Relaxed structures: LaY4Se5

Films of LaY4Se5 with (11-20) faces were cut to different thicknesses. Each has the bulk's composition, and bare surfaces. Indices refer to the conventional cell of the ordered crystal (R-3m). The in-plane lattice was held at the bulk's, and all atoms relaxed.

LaY4Se5 (R-3m), relaxed in PBEsol:
{"group": "R-3m", "cell": {"a": 4.049, "c": 50.342}, "sites": [["La", "3a", 0, 0, 0], ["Se", "3b", 0, 0, 0.5], ["Se", "6c", 0, 0, 0.1018], ["Se", "6c", 0, 0, 0.2961], ["Y", "6c", 0, 0, 0.1989], ["Y", "6c", 0, 0, 0.4022]]}

LaY4Se5 (R-3m), relaxed in r2SCAN+D3(BJ):
{"group": "R-3m", "cell": {"a": 4.078, "c": 50.736}, "sites": [["La", "3a", 0, 0, 0], ["Se", "3b", 0, 0, 0.5], ["Se", "6c", 0, 0, 0.1019], ["Se", "6c", 0, 0, 0.2958], ["Y", "6c", 0, 0, 0.1988], ["Y", "6c", 0, 0, 0.4023]]}

The (11-20) surface of LaY4Se5 (R-3m), 4.0 Å film, relaxed in r2SCAN:
20
Lattice="17.1619 0.0001 0 -0.98 7.035 0 0 0 15.0243" pbc="T T F"
Se 8.581 0 6.107
Se 1.502 1.109 6.172
Se 14.68 5.926 6.172
La -0.49 3.517 6.418
Se 11.621 2.931 6.539
Se 4.56 4.104 6.539
Y 6.712 2.166 6.935
Y 9.47 4.869 6.935
Y 13.814 1.002 6.955
Y 2.368 6.033 6.955
Y 9.96 1.352 8.09
Y 2.858 2.515 8.069
Y 13.324 4.52 8.069
Y 6.222 5.683 8.09
Se 5.05 0.587 8.486
Se 11.131 6.448 8.486
La 0 0 8.606
Se 15.17 2.409 8.852
Se 8.091 3.518 8.917
Se 1.012 4.627 8.852

The (11-20) surface of LaY4Se5 (R-3m), 4.0 Å film, relaxed in PBEsol:
20
Lattice="16.9419 -0.0003 0 -0.9676 6.946 0 0 0 15.0243" pbc="T T F"
Se 8.471 0 6.182
Se 1.497 1.129 6.17
Se 14.478 5.817 6.17
Se 11.484 2.897 6.468
La -0.484 3.473 6.526
Se 4.49 4.049 6.468
Y 6.573 2.089 6.946
Y 9.401 4.857 6.946
Y 13.609 0.949 6.964
Y 2.366 5.997 6.964
Y 9.885 1.384 8.078
Y 2.849 2.524 8.06
Y 13.125 4.422 8.06
Y 6.089 5.562 8.078
La 0 0 8.498
Se 4.974 0.576 8.557
Se 11.001 6.37 8.557
Se 7.987 3.473 8.842
Se 14.962 2.344 8.854
Se 1.013 4.602 8.854

The (11-20) surface of LaY4Se5 (R-3m), 4.0 Å film, relaxed in r2SCAN+D3(BJ):
20
Lattice="17.0758 0.0013 0 -0.9745 6.9961 0 0 0 15.0243" pbc="T T F"
Se 8.538 0.001 6.103
Se 1.495 1.104 6.169
Se 14.606 5.893 6.169
La -0.487 3.498 6.413
Se 11.563 2.915 6.525
Se 4.538 4.082 6.525
Y 13.742 0.997 6.949
Y 6.677 2.153 6.93
Y 9.424 4.844 6.93
Y 2.359 6.001 6.949
Y 9.911 1.346 8.095
Y 2.846 2.503 8.075
Y 13.255 4.495 8.075
Y 6.19 5.651 8.095
Se 5.025 0.584 8.499
Se 11.076 6.413 8.499
La 0 0 8.611
Se 15.094 2.395 8.855
Se 8.051 3.499 8.921
Se 1.008 4.602 8.855

The (11-20) surface of LaY4Se5 (R-3m), 6.1 Å film, relaxed in r2SCAN:
30
Lattice="17.1619 0.0001 0 -0.98 7.035 0 0 0 17.0487" pbc="T T F"
Se 8.581 0 6.431
Se 1.711 1.363 6.366
Se 11.556 2.839 6.437
Se 4.626 4.196 6.437
Se 14.471 5.672 6.366
La -0.49 3.517 6.563
Y 13.519 0.737 6.723
Y 6.61 2.103 6.707
Y 9.572 4.932 6.707
Y 2.663 6.298 6.723
La 0 0 8.524
Se 5.129 0.692 8.524
Y 10.063 1.425 8.524
Se 15.014 2.161 8.524
Y 3.115 2.768 8.524
Se 8.091 3.518 8.524
Y 13.067 4.267 8.524
Se 1.168 4.874 8.524
Y 6.119 5.61 8.524
Se 11.053 6.343 8.524
Y 13.519 0.737 10.326
Y 6.61 2.103 10.342
Y 9.572 4.932 10.342
Y 2.663 6.298 10.326
La -0.49 3.517 10.486
Se 8.581 0 10.618
Se 11.556 2.839 10.611
Se 4.626 4.196 10.611
Se 1.711 1.363 10.682
Se 14.471 5.672 10.682

The (11-20) surface of LaY4Se5 (R-3m), 6.1 Å film, relaxed in PBEsol:
30
Lattice="16.9419 -0.0003 0 -0.9676 6.946 0 0 0 17.0487" pbc="T T F"
Se 8.471 0 6.436
Se 1.679 1.351 6.379
Se 11.407 2.805 6.442
Se 4.567 4.141 6.442
Se 14.295 5.595 6.379
La -0.484 3.473 6.566
Y 13.353 0.735 6.741
Y 6.521 2.074 6.724
Y 9.453 4.872 6.724
Y 2.621 6.211 6.741
La 0 0 8.524
Se 5.056 0.678 8.524
Y 9.938 1.405 8.524
Se 14.839 2.142 8.524
Y 3.08 2.735 8.524
Se 7.987 3.473 8.524
Y 12.894 4.211 8.524
Se 1.135 4.803 8.524
Y 6.036 5.541 8.524
Se 10.918 6.268 8.524
Y 13.353 0.735 10.308
Y 6.521 2.074 10.324
Y 9.453 4.872 10.324
Y 2.621 6.211 10.308
La -0.484 3.473 10.483
Se 8.471 0 10.613
Se 11.407 2.805 10.607
Se 4.567 4.141 10.607
Se 1.679 1.351 10.669
Se 14.295 5.595 10.669

The (11-20) surface of LaY4Se5 (R-3m), 6.1 Å film, relaxed in r2SCAN+D3(BJ):
30
Lattice="17.0758 0.0013 0 -0.9745 6.9961 0 0 0 17.0487" pbc="T T F"
Se 8.538 0.001 6.425
Se 1.7 1.356 6.36
Se 11.498 2.825 6.432
Se 4.603 4.173 6.432
Se 14.401 5.641 6.36
La -0.487 3.498 6.554
Y 13.451 0.734 6.72
Y 6.576 2.092 6.701
Y 9.525 4.905 6.701
Y 2.65 6.263 6.72
La 0 0 8.524
Se 5.103 0.689 8.524
Y 10.014 1.417 8.524
Se 14.941 2.151 8.524
Y 3.099 2.752 8.524
Se 8.051 3.499 8.524
Y 13.002 4.245 8.524
Se 1.16 4.846 8.524
Y 6.087 5.58 8.524
Se 10.999 6.309 8.524
Y 13.451 0.734 10.329
Y 6.576 2.092 10.347
Y 9.525 4.905 10.347
Y 2.65 6.263 10.329
La -0.487 3.498 10.494
Se 8.538 0.001 10.624
Se 11.498 2.825 10.616
Se 4.603 4.173 10.616
Se 1.7 1.356 10.689
Se 14.401 5.641 10.689

The (11-20) surface of LaY4Se5 (R-3m), 8.1 Å film, relaxed in r2SCAN:
40
Lattice="17.1619 0.0001 0 -0.98 7.035 0 0 0 19.073" pbc="T T F"
Se 1.714 1.367 6.317
Se 14.467 5.668 6.317
Se 8.581 0 6.385
Se 11.54 2.836 6.397
Se 4.642 4.199 6.397
La -0.49 3.517 6.532
Y 13.476 0.696 6.711
Y 6.579 2.075 6.737
Y 9.603 4.96 6.737
Y 2.706 6.339 6.711
Y 3.103 2.778 8.447
Y 13.079 4.258 8.447
La 0 0 8.467
Y 10.05 1.408 8.456
Se 14.987 2.123 8.516
Se 1.195 4.912 8.516
Y 6.131 5.627 8.456
Se 5.111 0.687 8.631
Se 8.091 3.518 8.567
Se 11.071 6.348 8.631
Se 11.561 2.83 10.442
Se 4.621 4.205 10.442
Se 8.581 0 10.506
Y 13.569 0.74 10.626
Se 1.685 1.395 10.557
Y 6.621 2.109 10.617
La -0.49 3.517 10.606
Y 9.56 4.926 10.617
Se 14.497 5.64 10.557
Y 2.613 6.295 10.626
Y 10.093 1.442 12.336
Y 6.089 5.593 12.336
Y 3.196 2.821 12.362
Y 12.986 4.214 12.362
La 0 0 12.541
Se 5.132 0.682 12.676
Se 8.091 3.518 12.688
Se 11.05 6.353 12.676
Se 14.957 2.15 12.756
Se 1.224 4.885 12.756

The (11-20) surface of LaY4Se5 (R-3m), 8.1 Å film, relaxed in PBEsol:
40
Lattice="16.9419 -0.0003 0 -0.9676 6.946 0 0 0 19.073" pbc="T T F"
Se 1.693 1.352 6.332
Se 14.281 5.593 6.332
Se 8.471 0 6.4
Se 11.396 2.806 6.409
Se 4.578 4.14 6.409
La -0.484 3.473 6.584
Y 13.32 0.709 6.778
Y 6.505 2.058 6.81
Y 9.469 4.888 6.81
Y 2.654 6.237 6.778
La 0 0 8.454
Y 9.93 1.395 8.458
Y 3.065 2.736 8.457
Y 12.909 4.21 8.457
Y 6.044 5.551 8.458
Se 5.042 0.673 8.647
Se 14.817 2.111 8.55
Se 7.987 3.473 8.611
Se 1.157 4.834 8.55
Se 10.932 6.273 8.647
Se 11.416 2.8 10.426
Se 4.558 4.146 10.426
Se 8.471 0 10.462
Se 1.641 1.361 10.523
Se 14.334 5.584 10.523
Y 13.393 0.737 10.616
Y 6.528 2.078 10.615
La -0.484 3.473 10.619
Y 9.447 4.868 10.615
Y 2.581 6.209 10.616
Y 9.953 1.415 12.263
Y 3.138 2.764 12.295
Y 12.836 4.182 12.295
Y 6.021 5.531 12.263
La 0 0 12.489
Se 5.062 0.667 12.664
Se 14.765 2.12 12.741
Se 7.987 3.473 12.673
Se 1.209 4.825 12.741
Se 10.912 6.279 12.664

The (11-20) surface of LaY4Se5 (R-3m), 8.1 Å film, relaxed in r2SCAN+D3(BJ):
40
Lattice="17.0758 0.0013 0 -0.9745 6.9961 0 0 0 19.073" pbc="T T F"
Se 1.704 1.361 6.315
Se 14.398 5.636 6.315
Se 8.538 0.001 6.382
Se 11.482 2.821 6.395
Se 4.619 4.177 6.395
La -0.487 3.498 6.53
Y 13.404 0.689 6.709
Y 6.544 2.062 6.734
Y 9.557 4.935 6.734
Y 2.697 6.308 6.709
Y 3.086 2.762 8.449
Y 13.015 4.235 8.449
La 0 0 8.47
Y 9.999 1.4 8.458
Se 14.912 2.11 8.515
Se 1.189 4.887 8.515
Y 6.102 5.598 8.458
Se 5.086 0.686 8.636
Se 8.051 3.499 8.567
Se 11.015 6.312 8.636
Se 11.503 2.814 10.437
Se 4.599 4.184 10.437
Se 8.538 0.001 10.506
Y 13.503 0.737 10.624
Se 1.676 1.389 10.558
Y 6.589 2.1 10.616
La -0.487 3.498 10.603
Y 9.512 4.898 10.616
Se 14.425 5.608 10.558
Y 2.599 6.26 10.624
Y 10.045 1.437 12.339
Y 6.057 5.56 12.339
Y 3.185 2.81 12.364
Y 12.917 4.187 12.364
La 0 0 12.543
Se 5.106 0.679 12.678
Se 8.051 3.499 12.691
Se 10.995 6.319 12.678
Se 14.885 2.138 12.758
Se 1.216 4.859 12.758
